Relaxed crystal structures

USc2C3 (Immm), relaxed in r2SCAN:
{"group": "Immm", "cell": {"a": 3.461, "b": 10.101, "c": 4.727}, "sites": [["U", "2a", 0, 0, 0], ["Sc", "4g", 0, 0.3323, 0], ["C", "2c", 0.5, 0.5, 0], ["C", "4h", 0, 0.3458, 0.5]]}

UHfC2 (P4/mmm), relaxed in r2SCAN:
{"group": "P4/mmm", "cell": {"a": 3.415, "c": 4.803}, "sites": [["U", "1a", 0, 0, 0], ["Hf", "1d", 0.5, 0.5, 0.5], ["C", "1c", 0.5, 0.5, 0], ["C", "1b", 0, 0, 0.5]]}

UZr3C4 (Pm-3m), relaxed in r2SCAN:
{"group": "Pm-3m", "cell": {"a": 4.791}, "sites": [["U", "1a", 0, 0, 0], ["Zr", "3c", 0, 0.5, 0.5], ["C", "1b", 0.5, 0.5, 0.5], ["C", "3d", 0.5, 0, 0]]}

UHfC2 (I41/amd), relaxed in r2SCAN:
{"group": "I4_1/amd", "origin": 1, "cell": {"a": 4.825, "c": 9.642}, "sites": [["U", "4a", 0, 0, 0], ["Hf", "4b", 0, 0, 0.5], ["C", "8e", 0, 0, 0.2524]]}

UHf3C4 (I4/mmm), relaxed in r2SCAN:
{"group": "I4/mmm", "cell": {"a": 4.731, "c": 9.454}, "sites": [["U", "2a", 0, 0, 0], ["Hf", "2b", 0, 0, 0.5], ["Hf", "4d", 0, 0.5, 0.25], ["C", "4c", 0, 0.5, 0], ["C", "4e", 0, 0, 0.2447]]}

UScC2 (R-3m), relaxed in r2SCAN:
{"group": "R-3m", "cell": {"a": 3.47, "c": 16.634}, "sites": [["U", "3a", 0, 0, 0], ["Sc", "3b", 0, 0, 0.5], ["C", "6c", 0, 0, 0.2536]]}

UHfC2 (R-3m), relaxed in r2SCAN:
{"group": "R-3m", "cell": {"a": 3.377, "c": 16.947}, "sites": [["U", "3a", 0, 0, 0], ["Hf", "3b", 0, 0, 0.5], ["C", "6c", 0, 0, 0.2465]]}

UHf2C3 (Immm), relaxed in r2SCAN:
{"group": "Immm", "cell": {"a": 3.354, "b": 10.169, "c": 4.746}, "sites": [["U", "2a", 0, 0, 0], ["Hf", "4g", 0, 0.3314, 0], ["C", "2c", 0.5, 0.5, 0], ["C", "4h", 0, 0.3322, 0.5]]}
